Relaxed structures from a DFT study of these cases:
- the Σ9 (114)[1-10] symmetric tilt grain boundary in bcc Mo; pulled along its normal at 0 K with the lateral lattice held, 36-site bicrystal 4.5 Å across at its narrowest with boundaries 14 Å apart
- a perfect crystal of bcc Mo; pulled normal to (114) at 0 K with the lateral lattice held and no shear, in its smallest cell

They can include metastable forms, forms that only their symmetry keeps from distorting, and reference structures, such as a clean host or a free molecule. Many lattices were held, and may come from another functional. Learned potentials proposed many of the starting structures, and made any amorphous part.

A periodic cell (1 Mo atom), relaxed in r2SCAN with the lattice held, which leaves a tensile stress of 36.0 GPa along z:
1
Lattice="-2.2311 -0.5259 1.6659 2.2311 -0.5259 1.6659 0 2.6293 -0.8329" pbc="T T T"
Mo 0 0 0

A periodic cell (1 Mo atom), relaxed in r2SCAN with the lattice held, which leaves a tensile stress of 39.6 GPa along z:
1
Lattice="-2.2311 -0.5259 1.7105 2.2311 -0.5259 1.7105 0 2.6293 -0.8552" pbc="T T T"
Mo 0 0 0

A periodic cell (1 Mo atom), relaxed in r2SCAN with the lattice held, which leaves a tensile stress of 41.3 GPa along z:
1
Lattice="-2.2311 -0.5259 1.7551 2.2311 -0.5259 1.7551 0 2.6293 -0.8776" pbc="T T T"
Mo 0 0 0

A periodic cell (1 Mo atom), relaxed in r2SCAN with the lattice held, which leaves a tensile stress of 42.0 GPa along z:
1
Lattice="-2.2311 -0.5259 1.7997 2.2311 -0.5259 1.7997 0 2.6293 -0.8999" pbc="T T T"
Mo 0 0 0

A periodic cell (1 Mo atom), relaxed in r2SCAN with the lattice held, which leaves a tensile stress of 41.9 GPa along z:
1
Lattice="-2.2311 -0.5259 1.889 2.2311 -0.5259 1.889 0 2.6293 -0.9445" pbc="T T T"
Mo 0 0 0

A periodic cell (1 Mo atom), relaxed in r2SCAN with the lattice held, which leaves a tensile stress of 41.7 GPa along z:
1
Lattice="-2.2311 -0.5259 1.9336 2.2311 -0.5259 1.9336 0 2.6293 -0.9668" pbc="T T T"
Mo 0 0 0

A periodic cell (1 Mo atom), relaxed in r2SCAN with the lattice held, which leaves a tensile stress of 41.3 GPa along z:
1
Lattice="-2.2311 -0.5259 1.9782 2.2311 -0.5259 1.9782 0 2.6293 -0.9891" pbc="T T T"
Mo 0 0 0

A periodic cell (1 Mo atom), relaxed in r2SCAN with the lattice held, which leaves a tensile stress of 42.0 GPa along z:
1
Lattice="-2.2311 -0.5259 1.8666 2.2311 -0.5259 1.8666 0 2.6293 -0.9333" pbc="T T T"
Mo 0 0 0

A periodic cell (1 Mo atom), relaxed in r2SCAN with the lattice held, which leaves a tensile stress of 42.1 GPa along z:
1
Lattice="-2.2311 -0.5259 1.8555 2.2311 -0.5259 1.8555 0 2.6293 -0.9277" pbc="T T T"
Mo 0 0 0

A periodic cell (1 Mo atom), relaxed in PBEsol with the lattice held, which leaves a tensile stress of 0.0 GPa along z:
1
Lattice="-2.2146 -0.522 1.4764 2.2146 -0.522 1.4764 0 2.6099 -0.7382" pbc="T T T"
Mo 0 0 0

A periodic cell (1 Mo atom), relaxed in PBEsol with the lattice held, which leaves a tensile stress of 12.8 GPa along z:
1
Lattice="-2.2146 -0.522 1.5207 2.2146 -0.522 1.5207 0 2.6099 -0.7603" pbc="T T T"
Mo 0 0 0

A periodic cell (1 Mo atom), relaxed in PBEsol with the lattice held, which leaves a tensile stress of 22.9 GPa along z:
1
Lattice="-2.2146 -0.522 1.565 2.2146 -0.522 1.565 0 2.6099 -0.7825" pbc="T T T"
Mo 0 0 0

A periodic cell (1 Mo atom), relaxed in PBEsol with the lattice held, which leaves a tensile stress of 30.5 GPa along z:
1
Lattice="-2.2146 -0.522 1.6093 2.2146 -0.522 1.6093 0 2.6099 -0.8046" pbc="T T T"
Mo 0 0 0

A periodic cell (1 Mo atom), relaxed in PBEsol with the lattice held, which leaves a tensile stress of 36.1 GPa along z:
1
Lattice="-2.2146 -0.522 1.6535 2.2146 -0.522 1.6535 0 2.6099 -0.8268" pbc="T T T"
Mo 0 0 0

A periodic cell (1 Mo atom), relaxed in PBEsol with the lattice held, which leaves a tensile stress of 39.7 GPa along z:
1
Lattice="-2.2146 -0.522 1.6978 2.2146 -0.522 1.6978 0 2.6099 -0.8489" pbc="T T T"
Mo 0 0 0

A periodic cell (1 Mo atom), relaxed in PBEsol with the lattice held, which leaves a tensile stress of 41.4 GPa along z:
1
Lattice="-2.2146 -0.522 1.7421 2.2146 -0.522 1.7421 0 2.6099 -0.8711" pbc="T T T"
Mo 0 0 0

A periodic cell (1 Mo atom), relaxed in PBEsol with the lattice held, which leaves a tensile stress of 42.2 GPa along z:
1
Lattice="-2.2146 -0.522 1.7864 2.2146 -0.522 1.7864 0 2.6099 -0.8932" pbc="T T T"
Mo 0 0 0

A periodic cell (1 Mo atom), relaxed in PBEsol with the lattice held, which leaves a tensile stress of 42.5 GPa along z:
1
Lattice="-2.2146 -0.522 1.8307 2.2146 -0.522 1.8307 0 2.6099 -0.9154" pbc="T T T"
Mo 0 0 0

A periodic cell (1 Mo atom), relaxed in PBEsol with the lattice held, which leaves a tensile stress of 42.5 GPa along z:
1
Lattice="-2.2146 -0.522 1.875 2.2146 -0.522 1.875 0 2.6099 -0.9375" pbc="T T T"
Mo 0 0 0

A periodic cell (1 Mo atom), relaxed in PBEsol with the lattice held, which leaves a tensile stress of 42.5 GPa along z:
1
Lattice="-2.2146 -0.522 1.9636 2.2146 -0.522 1.9636 0 2.6099 -0.9818" pbc="T T T"
Mo 0 0 0

A periodic cell (1 Mo atom), relaxed in PBEsol with the lattice held, which leaves a tensile stress of 42.5 GPa along z:
1
Lattice="-2.2146 -0.522 2.0079 2.2146 -0.522 2.0079 0 2.6099 -1.0039" pbc="T T T"
Mo 0 0 0

A periodic cell (1 Mo atom), relaxed in PBEsol with the lattice held, which leaves a tensile stress of 42.4 GPa along z:
1
Lattice="-2.2146 -0.522 2.0522 2.2146 -0.522 2.0522 0 2.6099 -1.0261" pbc="T T T"
Mo 0 0 0
